Relaxed surfaces of Zr4NiP (P4/nbm)

Miller indices refer to the conventional cell with roughly a = 6.5 Å, c = 5.3 Å. A slab's termination, or an adsorbate's site, needn't be the most stable one. Unless it was free, the lattice is the bulk crystal's, which may come from another functional.

A (211) slab (10 Ni, 10 P and 40 Zr atoms), relaxed in r2SCAN:
60
Lattice="8.3849 0 0 1.5144 10.4649 0 0 0 26.4229" pbc="T T F"
P 0.664 1.284 7.664
Ni 1.438 6.496 7.738
Zr 4.975 3.304 7.958
Zr 1.619 3.786 8.126
Zr 5.676 8.543 8.103
Zr 6.543 0.404 8.213
Zr 7.299 5.51 8.17
Zr 2.313 9.15 8.218
Zr 3.239 1.006 8.531
Ni 7.535 2.848 8.531
Zr 4.065 6.104 8.567
P 8.288 8.085 8.614
Ni 6.383 9.872 10.061
P 5.602 4.615 10.195
Zr 1.5 6.487 10.265
Zr 0.729 1.244 10.359
Zr 3.869 8.751 10.649
Zr 5.791 1.924 10.727
Zr 3.123 3.525 10.654
Zr 6.585 7.076 10.672
Zr 8.209 4.168 10.986
Zr 8.954 9.389 10.988
P 3.33 0.807 11.243
Ni 4.08 6.036 11.258
Ni 1.444 2.607 12.645
P 2.131 7.866 12.667
Zr 6.435 9.734 12.84
Zr 5.72 4.493 12.893
Zr 7.325 1.561 13.202
Zr 2.374 5.152 13.244
Zr 8.079 6.772 13.178
Zr 3.128 10.363 13.221
Zr 4.733 7.431 13.53
Zr 4.019 2.19 13.583
P 8.322 4.058 13.756
Ni 9.009 9.317 13.778
P 5.609 0.651 15.18
Ni 6.373 5.888 15.165
Zr 1.499 2.535 15.435
Zr 2.245 7.756 15.437
Zr 4.662 10 15.696
Zr 6.585 3.172 15.774
Zr 3.868 4.847 15.751
Zr 7.33 8.399 15.769
Zr 8.21 0.215 16.064
Zr 8.953 5.437 16.158
P 4.851 7.308 16.228
Ni 4.07 2.052 16.362
P 2.165 3.839 17.809
Zr 5.7 0.453 17.892
Zr 6.388 5.82 17.856
Ni 2.918 9.076 17.892
Zr 2.396 1.055 18.21
Zr 8.14 2.774 18.205
Zr 4.777 3.38 18.32
Zr 3.155 6.414 18.253
Zr 8.834 8.138 18.297
Zr 5.478 8.62 18.465
Ni 9.015 5.428 18.685
P 8.275 0.175 18.759

A (101) slab (6 Ni, 6 P and 24 Zr atoms), relaxed in r2SCAN:
36
Lattice="6.4422 0 0 0 8.3849 0 0 0 26.0361" pbc="T T F"
Zr 1.074 7.761 7.587
Zr 4.118 3.524 7.717
P 6.387 5.269 7.884
Ni 3.2 1.044 8.014
Zr 4.272 6.925 8.295
Zr 1.09 2.748 8.381
Zr 2.207 5.31 9.493
Zr 5.42 1.146 9.628
Ni 0.001 6.954 9.694
P 3.225 2.842 10.109
Zr 2.157 0.259 10.278
Zr 5.395 4.418 10.281
Zr 1.025 2.823 11.648
Zr 4.284 7.02 11.579
Ni 3.207 4.473 11.99
P 0.007 0.345 12.161
Zr 1.005 6.129 12.296
Zr 4.243 1.875 12.41
Zr 5.42 4.442 13.626
Zr 2.216 0.188 13.74
P 3.214 5.972 13.875
Ni 0.014 1.844 14.046
Zr 2.197 3.493 14.388
Zr 5.379 7.681 14.457
Zr 4.268 1.899 15.755
Zr 1.064 6.058 15.758
P 6.438 3.475 15.927
Ni 3.22 7.747 16.342
Zr 4.244 5.17 16.409
Zr 1.014 1.007 16.543
Zr 2.132 3.568 17.655
Zr 5.392 7.776 17.741
Ni 0.021 5.272 18.022
P 3.276 1.047 18.152
Zr 5.546 2.792 18.319
Zr 2.147 6.94 18.449

A (310) slab (12 Ni, 12 P and 48 Zr atoms), relaxed in r2SCAN:
72
Lattice="5.3669 0 0 0 20.372 0 0 0 25.9013" pbc="T T F"
Zr 3.911 10.085 7.646
Zr 1.456 20.271 7.646
Zr 4.048 6.282 7.844
Zr 1.319 16.468 7.844
Ni 5.152 1.995 7.922
P 2.844 2.07 7.859
Ni 0.215 12.181 7.922
P 2.523 12.256 7.859
Zr 1.387 4.308 8.175
Zr 3.98 14.494 8.175
Zr 1.379 7.891 8.27
Zr 3.988 18.077 8.27
Zr 4.044 0.272 9.606
Zr 3.961 3.746 9.642
Zr 1.323 10.458 9.606
Zr 1.406 13.932 9.642
Ni 0.136 6.092 9.792
Ni 5.231 16.278 9.792
P 2.457 6.109 9.949
P 2.91 16.295 9.949
Zr 3.99 8.509 10.098
Zr 1.377 18.695 10.098
Zr 1.369 1.745 10.203
Zr 3.998 11.931 10.203
Zr 1.33 4.319 11.616
Zr 4.036 14.505 11.616
Zr 1.333 7.877 11.671
Zr 4.034 18.063 11.671
Ni 5.222 10.183 11.938
Ni 0.145 20.369 11.938
P 2.837 10.172 11.951
P 2.53 20.358 11.951
Zr 4.018 2.327 12.207
Zr 4.028 5.851 12.195
Zr 1.349 12.513 12.207
Zr 1.339 16.037 12.195
Zr 1.349 1.747 13.694
Zr 4.028 8.41 13.706
Zr 4.018 11.933 13.694
Zr 1.339 18.596 13.706
P 2.837 4.088 13.951
Ni 5.222 4.077 13.964
Ni 0.145 14.263 13.964
P 2.53 14.274 13.951
Zr 1.333 6.384 14.23
Zr 4.034 16.57 14.23
Zr 1.33 9.942 14.285
Zr 4.036 20.128 14.285
Zr 3.998 2.329 15.698
Zr 1.369 12.515 15.698
Zr 3.99 5.752 15.803
Zr 1.377 15.938 15.803
P 2.457 8.152 15.953
P 2.91 18.338 15.953
Ni 0.136 8.168 16.11
Ni 5.231 18.354 16.11
Zr 1.406 0.329 16.259
Zr 1.323 3.802 16.295
Zr 3.961 10.515 16.259
Zr 4.044 13.988 16.295
Zr 1.379 6.369 17.632
Zr 3.988 16.555 17.632
Zr 1.387 9.952 17.727
Zr 3.98 20.138 17.727
P 2.523 2.004 18.042
Ni 0.215 2.079 17.98
P 2.844 12.19 18.042
Ni 5.152 12.265 17.98
Zr 4.048 7.978 18.058
Zr 1.319 18.164 18.058
Zr 3.911 4.175 18.255
Zr 1.456 14.361 18.255

A (001) slab (4 Ni, 4 P and 16 Zr atoms), relaxed in r2SCAN:
24
Lattice="6.4422 0 0 0 6.4422 0 0 0 25.7339" pbc="T T F"
P 3.221 3.221 7.949
Zr 4.279 1.054 8.959
Zr 1.054 2.164 8.959
Zr 5.388 4.279 8.959
Zr 2.164 5.388 8.959
Ni 0 0 10.086
Ni 3.221 3.221 10.28
Zr 2.159 0.993 11.515
Zr 5.449 2.159 11.515
Zr 0.993 4.283 11.515
Zr 4.283 5.449 11.515
P 3.221 3.221 12.692
P 0 0 13.041
Zr 4.214 1.062 14.218
Zr 1.062 2.228 14.218
Zr 5.38 4.214 14.218
Zr 2.228 5.38 14.218
Ni 0 0 15.454
Ni 3.221 3.221 15.648
Zr 2.167 1.057 16.775
Zr 5.385 2.167 16.775
Zr 1.057 4.275 16.775
Zr 4.275 5.385 16.775
P 0 0 17.785

A (212) slab (12 Ni, 12 P and 48 Zr atoms), relaxed in r2SCAN:
72
Lattice="8.3849 0 0 3.4353 13.5281 0 0 0 26.4404" pbc="T T F"
Zr 1.598 2.009 7.768
Zr 9.02 5.45 7.944
Ni 5.06 10.947 7.979
P 2.978 4.231 8.058
Zr 7.4 9.706 8.082
Zr 6.739 13.066 8.244
Zr 5.645 5.166 8.624
Ni 7.336 7.286 8.766
Zr 3.326 12.948 8.808
P 5.782 0.461 8.885
Zr 4.838 8.293 8.852
Zr 7.346 2.769 9.075
Zr 9.889 8.307 9.585
P 3.298 10.393 9.599
Zr 4.153 2.485 9.654
Ni 1.444 3.643 9.742
Zr 9.072 11.371 9.85
Zr 3.072 5.91 10.135
Zr 5.777 11.233 10.458
Ni 7.6 13.451 10.638
Zr 1.559 0.956 10.679
Zr 8.174 5.687 10.79
P 5.58 6.657 10.922
Zr 7.266 8.837 11.118
Zr 6.64 0.87 11.465
P 8.354 3.064 11.573
Zr 5.68 4.028 11.718
Zr 3.953 8.704 11.76
Ni 9.781 9.716 11.923
Zr 3.144 11.896 11.975
Zr 2.379 3.936 12.443
Ni 4.059 6.098 12.698
Zr 9.812 7.113 12.781
Zr 8.228 11.782 12.771
P 5.637 12.772 12.795
Zr 3.921 1.47 12.949
Zr 6.533 6.956 13.492
P 8.251 9.182 13.645
Zr 0.641 1.313 13.66
Ni 6.395 2.329 13.743
Zr 5.661 10.173 13.669
Zr 8.074 4.49 13.998
Zr 10.745 10.058 14.465
Ni 4.107 12.238 14.518
Zr 4.774 4.399 14.723
Zr 9.935 13.25 14.68
P 2.099 5.362 14.868
Zr 3.813 7.556 14.976
Zr 6.622 13.117 15.322
P 4.874 1.77 15.519
Zr 2.279 2.739 15.651
Zr 8.894 7.47 15.761
Ni 6.289 8.504 15.803
Zr 8.112 10.721 15.983
Zr 7.381 2.516 16.305
Zr 4.817 10.583 16.59
Ni 9.009 4.783 16.699
Zr 6.3 5.941 16.787
P 10.59 11.562 16.841
Zr 0.565 0.119 16.855
Zr 3.107 5.658 17.365
Zr 5.615 0.133 17.589
P 4.671 7.965 17.555
Zr 10.563 9.006 17.633
Ni 3.117 1.141 17.675
Zr 4.808 3.26 17.816
Zr 7.15 8.888 18.196
P 7.475 4.196 18.382
Zr 6.488 12.249 18.358
Zr 1.434 2.976 18.497
Ni 8.828 11.007 18.462
Zr 8.855 6.417 18.673

A (112) slab (10 Ni, 10 P and 40 Zr atoms), relaxed in r2SCAN:
60
Lattice="9.1106 0 0 0 10.5739 0 0 0 25.7527" pbc="T T F"
Zr 2.278 2.588 7.663
Zr 2.278 8.06 7.786
P 0.056 3.854 8.004
P 4.499 3.854 8.004
Ni 0.073 9.3 8.301
Ni 4.482 9.3 8.301
Zr 5.28 1.287 8.379
Zr 8.386 1.287 8.379
Zr 5.211 6.523 8.46
Zr 8.455 6.523 8.46
Zr 2.278 5.399 8.963
Zr 2.278 0.169 9.221
Zr 6.833 3.958 9.411
Zr 6.833 9.36 9.798
Zr 0.787 2.874 10.507
Zr 3.768 2.874 10.507
Ni 0.001 5.541 10.627
Ni 4.554 5.541 10.627
Zr 0.784 8.174 10.616
Zr 3.772 8.174 10.616
P 4.565 0.264 10.795
P 9.101 0.264 10.795
Zr 6.833 1.599 11.274
Zr 6.833 6.838 11.288
Zr 2.278 5.486 12.12
Zr 2.278 0.148 12.257
Zr 5.41 4.186 12.796
Zr 8.256 4.186 12.796
Ni 4.586 1.523 12.876
Ni 9.08 1.523 12.876
P 4.573 6.81 12.876
P 9.093 6.81 12.876
Zr 5.41 9.434 12.957
Zr 8.256 9.434 12.957
Zr 2.278 2.898 13.496
Zr 2.278 8.134 13.632
Zr 6.833 1.447 14.479
Zr 6.833 6.782 14.465
P 4.565 2.783 14.958
P 9.101 2.783 14.958
Zr 0.784 5.447 15.137
Zr 3.772 5.447 15.137
Ni 0.001 8.079 15.125
Ni 4.554 8.079 15.125
Zr 0.787 0.172 15.245
Zr 3.768 0.172 15.245
Zr 6.833 4.26 15.955
Zr 6.833 9.663 16.342
Zr 2.278 2.878 16.531
Zr 2.278 8.221 16.79
Zr 5.211 7.098 17.293
Zr 8.455 7.098 17.293
Zr 5.28 1.759 17.373
Zr 8.386 1.759 17.373
Ni 0.073 4.32 17.451
Ni 4.482 4.32 17.451
P 0.056 9.766 17.749
P 4.499 9.766 17.749
Zr 2.278 5.56 17.967
Zr 2.278 0.459 18.089

A (212) slab (12 Ni, 12 P and 48 Zr atoms), relaxed in r2SCAN:
72
Lattice="8.3849 0 0 3.4353 13.5281 0 0 0 26.4337" pbc="T T F"
Zr 0.903 0.39 7.769
P 4.318 9.213 7.878
Ni 2.492 2.469 8.017
Zr 8.43 3.372 7.973
Zr 6.686 8.188 8.057
Zr 5.889 11.42 8.348
P 6.822 5.595 8.531
Zr 5.078 3.473 8.717
Zr 10.969 11.114 8.696
Zr 4.128 6.627 8.801
Ni 8.396 12.153 8.865
Zr 6.587 0.89 9.065
Ni 2.479 8.581 9.384
Zr 9.182 6.509 9.582
Zr 3.205 0.67 9.855
Zr 8.3 9.676 9.917
P 0.599 1.745 10.03
Zr 2.313 3.949 10.147
Zr 4.995 9.432 10.47
Zr 7.455 3.833 10.728
Ni 4.767 4.869 10.747
Zr 4.069 12.678 10.722
P 6.544 11.614 10.95
Zr 6.528 7.014 11.009
Zr 9.151 12.513 11.375
Ni 7.401 1.172 11.678
Zr 4.867 2.234 11.686
Zr 3.167 6.866 11.741
P 8.95 7.873 11.982
Zr 10.741 10.059 11.96
Zr 1.586 2.064 12.494
P 3.228 4.258 12.742
Zr 9.07 5.296 12.726
Zr 7.467 9.948 12.846
Ni 4.925 11.031 12.762
Zr 6.625 13.243 13.105
Zr 5.749 5.089 13.329
Zr 4.907 8.385 13.588
P 5.711 0.546 13.692
Ni 7.449 7.302 13.672
Zr 11.689 13.036 13.708
Zr 7.353 2.74 13.94
Zr 10.018 8.274 14.473
P 3.424 10.459 14.452
Zr 4.072 2.57 14.748
Zr 9.207 11.467 14.692
Ni 1.538 3.632 14.756
Zr 3.223 5.82 15.059
Zr 5.846 11.319 15.425
P 5.83 6.719 15.484
Zr 1.483 0.971 15.706
Zr 8.305 5.655 15.712
Ni 7.607 13.464 15.686
Zr 7.379 8.9 15.964
Zr 6.625 0.855 16.287
P 8.34 3.059 16.404
Zr 4.074 8.656 16.517
Zr 5.733 4.135 16.578
Zr 3.192 11.824 16.852
Ni 9.895 9.751 17.05
Zr 2.351 3.915 17.369
Ni 3.978 6.18 17.569
Zr 8.246 11.705 17.633
Zr 3.861 1.332 17.717
Zr 9.79 7.219 17.737
P 5.552 12.737 17.903
Zr 6.485 6.913 18.086
Ni 6.447 2.336 18.417
Zr 5.688 10.144 18.377
Zr 0.509 1.433 18.461
P 8.056 9.12 18.556
Zr 8.036 4.414 18.665

A (332) slab (16 Ni, 16 P and 64 Zr atoms), relaxed in r2SCAN:
96
Lattice="9.1106 0 0 0 18.4997 0 0 0 24.3235" pbc="T T F"
P 4.666 0.193 7.629
P 9 0.193 7.629
Zr 6.833 1.799 7.611
Ni 4.672 9.459 7.62
Ni 8.994 9.459 7.62
Zr 6.833 11.045 7.601
Zr 6.833 7.859 7.677
Zr 5.357 4.711 7.842
Zr 8.309 4.711 7.842
Zr 5.438 14.061 7.783
Zr 8.228 14.061 7.783
Zr 6.833 17.186 7.757
Zr 2.278 0.9 8.617
Ni 0.066 2.418 8.603
Ni 4.49 2.418 8.603
Zr 2.278 4.176 8.825
Zr 0.76 7.123 8.865
Zr 3.795 7.123 8.865
Zr 2.278 10.208 8.852
P 0.049 11.773 8.864
P 4.506 11.773 8.864
Zr 2.278 13.417 8.939
Zr 0.758 16.422 8.931
Zr 3.798 16.422 8.931
Zr 5.348 9.427 10.107
Zr 8.318 9.427 10.107
Zr 5.393 0.229 10.211
Zr 8.273 0.229 10.211
Zr 6.833 6.415 10.156
Zr 6.833 12.46 10.234
Ni 0.062 13.963 10.17
Ni 4.493 13.963 10.17
Zr 6.833 15.636 10.185
Zr 6.833 3.317 10.268
P 4.569 5.011 10.385
P 9.097 5.011 10.385
Zr 0.809 2.548 11.326
Zr 3.747 2.548 11.326
Zr 2.278 8.628 11.347
Zr 2.278 18.026 11.357
Ni 4.58 7.091 11.511
Ni 9.086 7.091 11.511
Zr 0.806 11.675 11.548
Zr 3.75 11.675 11.548
Zr 2.278 5.529 11.592
Zr 2.278 14.888 11.583
P 0.009 16.563 11.613
P 4.547 16.563 11.613
Zr 6.833 1.754 12.732
P 4.564 9.22 12.711
P 9.102 9.22 12.711
Zr 6.833 10.894 12.741
Ni 0.024 0.192 12.813
Ni 4.531 0.192 12.813
Zr 5.361 14.108 12.776
Zr 8.305 14.108 12.776
Zr 5.364 4.735 12.998
Zr 8.302 4.735 12.998
Zr 6.833 7.756 12.967
Zr 6.833 17.155 12.976
P 0.014 2.272 13.938
P 4.542 2.272 13.938
Zr 2.278 3.966 14.055
Zr 0.837 7.054 14.113
Zr 3.718 7.054 14.113
Zr 2.278 10.147 14.138
Zr 2.278 13.322 14.09
Zr 2.278 0.868 14.168
Ni 4.618 11.82 14.153
Ni 9.048 11.82 14.153
Zr 0.792 16.355 14.216
Zr 3.763 16.355 14.216
Zr 5.313 9.361 15.392
Zr 8.353 9.361 15.392
Zr 6.833 12.365 15.385
Zr 5.315 0.16 15.459
Zr 8.351 0.16 15.459
Zr 6.833 3.107 15.498
P 4.604 14.01 15.459
P 9.061 14.01 15.459
Zr 6.833 15.575 15.472
Ni 4.621 4.864 15.72
Ni 9.045 4.864 15.72
Zr 6.833 6.383 15.707
Zr 0.802 2.572 16.482
Zr 3.754 2.572 16.482
Zr 0.883 11.722 16.541
Zr 3.672 11.722 16.541
Zr 2.278 8.597 16.567
Zr 2.278 17.924 16.646
Zr 2.278 5.484 16.712
P 0.111 7.09 16.694
P 4.445 7.09 16.694
Zr 2.278 14.737 16.722
Ni 0.117 16.323 16.703
Ni 4.438 16.323 16.703
